Relaxed structures from a DFT study of C2H5 adsorbed on Si-terminated CoSi2(111)

They can include metastable forms and reference structures, such as a clean host or a free molecule. Learned potentials proposed many of the starting structures, and made any amorphous part.

A slab (C2Co36H5Si72), relaxed in rev-vdW-DF2 with the first 54 atoms held:
115
Lattice="11.3475 0 0 -5.6737 9.8272 0 0 0 27.5" pbc="T T F"
Si 0 2.184 6
Si 3.783 2.184 6
Si 7.565 2.184 6
Si -1.891 5.46 6
Si 1.891 5.46 6
Si 5.674 5.46 6
Si -3.782 8.735 6
Si 0 8.735 6
Si 3.783 8.735 6
Co 1.891 1.092 6.772
Co 5.674 1.092 6.772
Co 9.456 1.092 6.772
Co 0 4.368 6.772
Co 3.783 4.368 6.772
Co 7.565 4.368 6.772
Co -1.891 7.643 6.772
Co 1.891 7.643 6.772
Co 5.674 7.643 6.772
Si 0 0 7.544
Si 3.783 0 7.544
Si 7.565 0 7.544
Si -1.891 3.276 7.544
Si 1.891 3.276 7.544
Si 5.674 3.276 7.544
Si -3.783 6.552 7.544
Si 0 6.552 7.544
Si 3.783 6.552 7.544
Si 1.891 1.092 9.088
Si 5.674 1.092 9.088
Si 9.456 1.092 9.088
Si 0 4.368 9.088
Si 3.783 4.368 9.088
Si 7.565 4.368 9.088
Si -1.891 7.643 9.088
Si 1.891 7.643 9.088
Si 5.674 7.643 9.088
Co 0 0 9.861
Co 3.783 0 9.861
Co 7.565 0 9.861
Co -1.891 3.276 9.861
Co 1.891 3.276 9.861
Co 5.674 3.276 9.861
Co -3.783 6.552 9.861
Co 0 6.552 9.861
Co 3.783 6.552 9.861
Si 0 2.184 10.633
Si 3.783 2.184 10.633
Si 7.565 2.184 10.633
Si -1.891 5.46 10.633
Si 1.891 5.46 10.633
Si 5.674 5.46 10.633
Si -3.782 8.735 10.633
Si 0 8.735 10.633
Si 3.783 8.735 10.633
Si -1.858 3.258 12.193
Si 1.925 3.255 12.186
Si 5.708 3.258 12.192
Si -3.75 6.533 12.193
Si 0.033 6.533 12.192
Si 3.815 6.534 12.193
Si -5.641 9.807 12.194
Si -1.858 9.805 12.192
Si 1.922 9.81 12.178
Co 0.036 2.17 12.929
Co 3.808 2.168 12.927
Co -1.862 5.444 12.945
Co 1.921 5.434 12.928
Co 5.703 5.444 12.945
Co -3.753 8.716 12.947
Co 0.028 8.716 12.95
Co 7.596 2.17 12.95
Co 3.812 8.718 12.95
Si 1.917 1.078 13.707
Si 5.696 1.079 13.684
Si 9.483 1.079 13.686
Si 0.024 4.353 13.707
Si 3.807 4.351 13.706
Si 7.589 4.355 13.71
Si -1.867 7.631 13.715
Si 1.916 7.625 13.681
Si 5.697 7.63 13.713
Si 0.037 2.175 15.238
Si 3.796 2.175 15.239
Si 1.916 5.426 15.237
Si 7.59 2.16 15.286
Si -1.863 5.447 15.262
Si 5.695 5.447 15.262
Si -3.757 8.724 15.264
Si 0.039 8.729 15.285
Si 3.793 8.73 15.286
Co 1.915 1.084 16.013
Co 5.683 1.09 15.961
Co 9.495 1.091 15.963
Co 0.027 4.35 16.014
Co 3.801 4.349 16.011
Co 7.588 4.361 16.014
Co -1.867 7.633 16.021
Co 1.914 7.604 15.954
Co 5.695 7.633 16.018
Si 0.017 0.002 16.669
Si 3.802 0.002 16.67
Si -1.867 3.263 16.663
Si 1.909 3.264 16.7
Si 5.685 3.262 16.664
Si -3.766 6.545 16.684
Si 0.026 6.534 16.664
Si 3.792 6.533 16.664
Si 1.909 9.814 16.768
C 1.916 9.69 18.685
H 1.026 9.09 18.941
H 2.801 9.079 18.935
H 6.716 1.797 19.206
H 8.494 1.783 19.206
C 7.6 1.187 19.446
H 7.599 1.007 20.532

A slab (C2Co36H5Si72), relaxed in rev-vdW-DF2 with the first 54 atoms held:
115
Lattice="11.3475 0 0 -5.6737 9.8272 0 0 0 27.5" pbc="T T F"
Si 0 2.184 6
Si 3.783 2.184 6
Si 7.565 2.184 6
Si -1.891 5.46 6
Si 1.891 5.46 6
Si 5.674 5.46 6
Si -3.782 8.735 6
Si 0 8.735 6
Si 3.783 8.735 6
Co 1.891 1.092 6.772
Co 5.674 1.092 6.772
Co 9.456 1.092 6.772
Co 0 4.368 6.772
Co 3.783 4.368 6.772
Co 7.565 4.368 6.772
Co -1.891 7.643 6.772
Co 1.891 7.643 6.772
Co 5.674 7.643 6.772
Si 0 0 7.544
Si 3.783 0 7.544
Si 7.565 0 7.544
Si -1.891 3.276 7.544
Si 1.891 3.276 7.544
Si 5.674 3.276 7.544
Si -3.783 6.552 7.544
Si 0 6.552 7.544
Si 3.783 6.552 7.544
Si 1.891 1.092 9.088
Si 5.674 1.092 9.088
Si 9.456 1.092 9.088
Si 0 4.368 9.088
Si 3.783 4.368 9.088
Si 7.565 4.368 9.088
Si -1.891 7.643 9.088
Si 1.891 7.643 9.088
Si 5.674 7.643 9.088
Co 0 0 9.861
Co 3.783 0 9.861
Co 7.565 0 9.861
Co -1.891 3.276 9.861
Co 1.891 3.276 9.861
Co 5.674 3.276 9.861
Co -3.783 6.552 9.861
Co 0 6.552 9.861
Co 3.783 6.552 9.861
Si 0 2.184 10.633
Si 3.783 2.184 10.633
Si 7.565 2.184 10.633
Si -1.891 5.46 10.633
Si 1.891 5.46 10.633
Si 5.674 5.46 10.633
Si -3.782 8.735 10.633
Si 0 8.735 10.633
Si 3.783 8.735 10.633
Si -1.858 3.255 12.186
Si 1.926 3.258 12.192
Si 5.707 3.258 12.193
Si -3.75 6.533 12.192
Si 0.032 6.534 12.193
Si 3.815 6.533 12.193
Si -5.641 9.805 12.192
Si -1.86 9.81 12.177
Si 1.924 9.807 12.194
Co 0.025 2.168 12.927
Co 7.601 2.17 12.929
Co -1.862 5.434 12.928
Co 1.921 5.444 12.945
Co 5.702 5.444 12.945
Co -3.754 8.716 12.95
Co 0.03 8.718 12.95
Co 3.812 8.716 12.947
Co 3.814 2.17 12.95
Si 1.914 1.079 13.684
Si 5.701 1.079 13.685
Si 9.482 1.078 13.707
Si 0.025 4.352 13.706
Si 3.806 4.355 13.71
Si 7.589 4.353 13.707
Si -1.867 7.625 13.681
Si 1.914 7.63 13.713
Si 5.699 7.631 13.715
Si 0.014 2.175 15.239
Si 7.603 2.175 15.238
Si -1.866 5.426 15.237
Si 3.808 2.16 15.286
Si 1.913 5.447 15.262
Si 5.702 5.447 15.262
Si -3.743 8.73 15.285
Si 0.011 8.73 15.286
Si 3.808 8.724 15.264
Co 1.901 1.09 15.961
Co 5.712 1.091 15.963
Co 9.48 1.084 16.013
Co 0.019 4.349 16.011
Co 3.806 4.361 16.014
Co 7.593 4.35 16.014
Co -1.869 7.604 15.954
Co 1.912 7.633 16.018
Co 5.698 7.633 16.021
Si 0.019 0.002 16.67
Si 7.582 0.003 16.669
Si -1.873 3.264 16.7
Si 1.903 3.263 16.663
Si 5.699 3.263 16.662
Si -3.757 6.534 16.664
Si 0.01 6.533 16.664
Si 3.799 6.545 16.684
Si -1.873 9.815 16.768
C -1.867 9.691 18.685
H -2.764 9.1 18.94
H -0.99 9.07 18.936
H 2.96 1.813 19.195
H 4.738 1.768 19.215
C 3.831 1.188 19.445
H 3.815 1.009 20.531

A slab (C2Co36H5Si72), relaxed in rev-vdW-DF2 with the first 54 atoms held:
115
Lattice="11.3475 0 0 -5.6737 9.8272 0 0 0 27.5" pbc="T T F"
Si 0 2.184 6
Si 3.783 2.184 6
Si 7.565 2.184 6
Si -1.891 5.46 6
Si 1.891 5.46 6
Si 5.674 5.46 6
Si -3.782 8.735 6
Si 0 8.735 6
Si 3.783 8.735 6
Co 1.891 1.092 6.772
Co 5.674 1.092 6.772
Co 9.456 1.092 6.772
Co 0 4.368 6.772
Co 3.783 4.368 6.772
Co 7.565 4.368 6.772
Co -1.891 7.643 6.772
Co 1.891 7.643 6.772
Co 5.674 7.643 6.772
Si 0 0 7.544
Si 3.783 0 7.544
Si 7.565 0 7.544
Si -1.891 3.276 7.544
Si 1.891 3.276 7.544
Si 5.674 3.276 7.544
Si -3.783 6.552 7.544
Si 0 6.552 7.544
Si 3.783 6.552 7.544
Si 1.891 1.092 9.088
Si 5.674 1.092 9.088
Si 9.456 1.092 9.088
Si 0 4.368 9.088
Si 3.783 4.368 9.088
Si 7.565 4.368 9.088
Si -1.891 7.643 9.088
Si 1.891 7.643 9.088
Si 5.674 7.643 9.088
Co 0 0 9.861
Co 3.783 0 9.861
Co 7.565 0 9.861
Co -1.891 3.276 9.861
Co 1.891 3.276 9.861
Co 5.674 3.276 9.861
Co -3.783 6.552 9.861
Co 0 6.552 9.861
Co 3.783 6.552 9.861
Si 0 2.184 10.633
Si 3.783 2.184 10.633
Si 7.565 2.184 10.633
Si -1.891 5.46 10.633
Si 1.891 5.46 10.633
Si 5.674 5.46 10.633
Si -3.782 8.735 10.633
Si 0 8.735 10.633
Si 3.783 8.735 10.633
Si 1.901 3.247 12.192
Si -1.865 3.255 12.193
Si 5.717 3.257 12.196
Si -3.753 6.535 12.188
Si 0.031 6.532 12.186
Si 3.816 6.552 12.194
Si -5.647 9.811 12.192
Si -1.862 9.812 12.187
Si 1.925 9.817 12.185
Co 3.804 2.174 12.921
Co -1.864 5.444 12.931
Co 1.921 5.436 12.921
Co 5.703 5.448 12.939
Co -3.755 8.72 12.93
Co 0.029 8.72 12.931
Co 0.003 2.155 12.963
Co 7.609 2.163 12.969
Co 3.811 8.745 12.967
Si 1.912 1.078 13.704
Si 5.693 1.079 13.685
Si 0.021 4.355 13.704
Si 3.806 4.356 13.7
Si 7.589 4.355 13.714
Si -1.874 7.629 13.696
Si 1.914 7.628 13.68
Si 5.695 7.635 13.712
Si 9.476 1.082 13.801
Si 3.805 2.177 15.23
Si 1.916 5.448 15.229
Si -1.87 5.457 15.239
Si -3.753 8.721 15.235
Si -0.02 8.704 15.236
Si 7.59 2.15 15.288
Si 0.01 2.169 15.28
Si 5.697 5.453 15.255
Si 3.781 8.743 15.286
Co 1.925 1.095 16.004
Co 5.68 1.067 15.97
Co 7.579 4.349 16.018
Co 0.035 4.364 16.005
Co 3.8 4.359 16.006
Co -1.893 7.624 16.007
Co 1.888 7.629 15.962
Co 5.679 7.637 16.016
Co 9.496 1.096 16.198
Si 1.919 3.278 16.685
Si 5.67 3.256 16.66
Si -1.855 3.366 16.672
Si 0.01 6.546 16.677
Si 3.774 6.541 16.661
Si 7.567 6.54 16.698
Si -5.559 9.79 16.662
Si -1.877 9.816 16.681
Si 1.828 9.774 16.716
H 9.472 0.973 18.062
C 8.476 0.445 18.292
H 3.155 9.323 18.729
H 7.415 2.278 18.827
C 7.731 1.33 19.29
H 6.826 0.826 19.656
H 8.369 1.572 20.153
